Relaxed point defects in Ti3Ge (I-4)

Each is one defect in a periodic cell, named by the atoms that it adds and removes. Nearby atoms may have rearranged, and its site needn't be the most stable one. Unless it was free, the lattice is the bulk crystal's, which may come from another functional.

One interstitial He atom (Ge4HeTi12), relaxed in r2SCAN with the lattice free:
17
Lattice="0 0.0001 -5.1858 -5.1115 5.1122 -7.7788 5.1118 5.1122 7.7787" pbc="T T T"
Ti -3.948 4.238 -8.75
Ti -2.829 3.239 -6.46
Ti -1.876 8.021 -6.392
Ge -2.107 5.497 -5.238
Ti -0.22 3.669 -5.044
Ti -0.876 9.14 -4.103
Ti 1.523 4.894 -2.622
Ti -1.445 5.412 -2.622
He 0.039 0.041 -2.535
Ge -0.305 3.007 -2.428
Ge 0.382 7.299 -2.428
Ti 1.953 2.285 -1.206
Ge 2.185 4.81 -0.053
Ti 0.298 6.637 0.142
Ti 0.953 1.166 1.083
Ti 4.025 6.068 1.622
Ti 2.907 7.067 3.912
